Relaxed surfaces of HfSO (P213)

Miller indices refer to the conventional cell with roughly a = 5.7 Å. A slab's termination, or an adsorbate's site, needn't be the most stable one. Unless it was free, the lattice is the bulk crystal's, which may come from another functional.

A (111) slab (16 Hf, 16 O and 16 S atoms), relaxed in r2SCAN with the first 18 atoms held:
48
Lattice="8.0337 0 0 4.0169 6.9574 0 0 0 27.0579" pbc="T T F"
Hf 6.588 3.154 11.636
Hf 10.042 4.129 11.636
Hf 7.471 6.632 11.636
O 8.034 4.638 11.749
S 4.017 2.319 11.846
Hf 0 0 12.556
O 2.008 0.276 12.998
O 6.79 1.601 12.998
O 3.252 5.08 12.998
S 9.39 3.102 14.06
S 6.025 4.232 14.06
S 8.686 6.581 14.06
Hf 2.571 0.835 14.916
Hf 6.025 1.81 14.916
Hf 3.454 4.313 14.916
O 4.017 2.319 15.029
S 0 0 15.125
Hf 8.034 4.638 15.835
S 5.588 0.89 7.405
S 1.993 1.673 7.405
S 4.469 4.395 7.405
S 8.034 4.638 8.058
Hf 7.569 1.998 8.459
Hf 10.553 5.556 8.459
Hf 5.98 6.361 8.459
O 0 0 8.661
Hf 4.017 2.319 9.161
O 3.302 0.401 9.708
O 6.036 2.659 9.708
O 2.713 3.897 9.708
S 8.692 1.942 10.809
S 5.369 5.416 10.809
S 10.04 6.557 10.809
O 7.216 2.779 16.296
O 10.053 4.859 16.296
O 6.833 6.276 16.296
S 5.382 0.695 17.269
S 1.928 1.948 17.269
S 4.74 4.314 17.269
Hf 7.315 1.974 18.21
Hf 10.7 5.348 18.21
Hf 6.086 6.593 18.21
S 8.034 4.638 18.498
O 0 0 18.648
Hf 4.017 2.319 18.977
O 3.108 0.625 19.537
O 5.939 2.379 19.537
O 3.004 3.953 19.537

A (110) slab (12 Hf, 12 O and 12 S atoms), relaxed in r2SCAN:
36
Lattice="5.6807 0 0 0 8.0337 0 0 0 26.3475" pbc="T T F"
S 4.822 6.293 7.446
S 3.98 2.564 7.903
O 1.909 5.124 8.206
Hf 5.196 0.496 8.455
O 1.026 1.976 8.765
Hf 0.4 4.008 8.75
Hf 3.178 5.936 9.452
O 3.602 8.018 9.479
O 4.781 4.77 10.123
Hf 2.42 1.499 10.172
S 0.945 7.39 10.217
S 1.865 3.99 10.852
S 4.732 2.006 11.472
O 1.946 1.237 12.183
Hf 5.272 4.593 12.16
S 3.789 6.658 12.162
Hf 0.381 8.024 12.752
O 0.878 6.033 12.948
O 3.718 4.009 13.4
Hf 3.221 2.018 13.596
O 4.786 0.771 14.165
S 0.949 3.384 14.186
Hf 2.432 5.449 14.187
S 1.892 0.002 14.875
S 4.705 6.052 15.496
S 3.785 2.653 16.13
Hf 5.261 0.509 16.175
O 1.941 5.272 16.224
O 0.762 2.024 16.869
Hf 0.338 4.106 16.895
O 3.867 0.032 17.582
Hf 3.24 6.034 17.597
Hf 2.356 1.512 17.892
O 4.749 4.918 18.141
S 1.14 7.478 18.445
S 1.981 3.749 18.901

A (221) slab (24 Hf, 24 O and 24 S atoms), relaxed in r2SCAN with the first 27 atoms held:
72
Lattice="8.0337 0 0 4.0169 12.0506 0 0 0 27.0032" pbc="T T F"
O 6.025 9.947 11.343
S 1.356 0.904 11.595
S 4.017 4.904 11.571
O 3.252 7.874 11.929
Hf 3.454 2.303 12.089
S 8.686 9.607 12.542
O 4.017 0.415 12.741
Hf 10.042 11.944 12.771
Hf 8.034 2.866 12.885
O 6.79 4.527 12.876
Hf 6.588 11.006 13.036
O 2.008 3.252 13.236
S 6.025 7.347 13.181
S 9.39 6.26 13.488
S 4.017 10.26 13.465
O 7.269 1.179 13.823
Hf 3.454 7.658 13.983
S 4.67 2.912 14.435
O 4.017 5.77 14.634
Hf 6.025 5.249 14.664
Hf 8.034 8.221 14.779
O 6.79 9.883 14.769
Hf 2.571 4.311 14.93
S 2.008 0.653 15.074
O 10.042 8.608 15.13
S 8.034 3.565 15.358
S 9.39 11.616 15.382
S 1.712 3.033 7.488
S 5.481 2.235 7.691
Hf 7.486 3.356 8.584
S 4.446 10.992 8.57
Hf 1.91 1.085 9.112
O 2.856 5.657 9.082
Hf 4.008 4.116 9.172
S 7.926 11.416 9.15
Hf 6.425 0.199 9.306
O 7.935 1.602 9.267
O 6.032 4.695 9.336
S 9.984 8.706 9.338
S 5.505 7.734 9.582
O 3.235 2.423 10.038
Hf 7.549 8.995 10.299
S 8.657 4.236 10.673
Hf 10.133 6.581 10.702
O 8.085 7.06 10.785
Hf 4.023 9.506 10.907
O 10.751 11.209 10.999
Hf 6.569 5.709 11.11
S 5.978 1.995 11.279
O 7.205 6.581 15.709
Hf 7.506 0.92 15.881
S 4.711 8.28 16.261
Hf 6.091 10.674 16.544
O 2.759 3.221 16.713
Hf 3.957 1.5 16.811
S 9.941 6.063 16.841
Hf 10.673 9.579 16.834
O 4.036 11.153 16.798
O 6.042 1.867 16.937
S 5.304 4.925 17.145
S 8.023 8.96 17.342
O 7.172 11.925 17.576
Hf 7.233 6.459 17.783
Hf 6.53 3.107 18.406
Hf 1.947 4.112 18.401
Hf 3.899 6.891 18.447
S 8.606 1.815 18.54
O 2.924 8.621 18.516
O 7.934 4.743 18.671
O 5.821 7.106 18.967
S 4.316 2.447 19.251
O 2.985 5.418 19.433

A (201) slab (20 Hf, 20 O and 20 S atoms), relaxed in r2SCAN:
60
Lattice="5.6807 0 0 0 12.7025 0 0 0 27.2187" pbc="T T F"
S 1.478 5.425 7.513
O 1.755 11.316 7.636
O 3.344 1.56 7.656
S 4.235 8.629 8.022
Hf 2.4 3.218 8.301
Hf 0.469 10.256 8.641
Hf 2.922 12.623 8.629
S 0.763 1.396 8.806
Hf 5.571 6.757 8.987
S 4.635 4.179 9.156
O 1.233 8.369 9.157
O 4.732 11.566 9.359
O 1.916 3.724 10.188
O 3.856 6.703 10.293
S 1.876 10.981 10.55
Hf 2.651 8.294 10.606
S 3.716 1.25 10.858
Hf 0.355 2.672 11.018
Hf 3.263 4.914 11.195
S 1.044 6.385 11.288
Hf 5.235 11.977 11.413
S 4.827 9.33 11.657
O 0.82 0.836 11.838
O 4.796 3.925 12.104
O 2.075 8.755 12.595
O 3.765 11.814 12.863
S 1.862 3.362 13.009
Hf 2.439 0.717 13.146
S 3.849 6.377 13.398
Hf 0.479 7.804 13.525
Hf 3.319 9.98 13.694
S 1.008 11.406 13.821
Hf 5.279 4.364 14.073
S 4.702 1.719 14.209
O 0.925 5.97 14.356
O 4.915 9.028 14.624
O 1.956 1.156 15.115
O 3.661 4.245 15.381
S 1.987 8.453 15.562
Hf 2.394 5.806 15.806
S 3.884 11.398 15.93
Hf 0.423 0.167 16.023
Hf 3.196 2.409 16.2
S 0.876 3.831 16.361
Hf 5.491 9.489 16.613
S 4.717 6.802 16.669
O 1.015 11.081 16.926
O 4.756 1.357 17.03
O 1.892 6.217 17.86
S 1.795 0.902 18.063
O 4.073 9.414 18.062
Hf 2.731 11.026 18.232
S 3.603 3.685 18.412
Hf 0.081 5.16 18.59
Hf 3.309 7.527 18.578
Hf 5.241 1.862 18.917
S 1.395 9.154 19.196
O 0.504 3.521 19.563
O 4.595 6.467 19.583
S 4.319 12.359 19.706
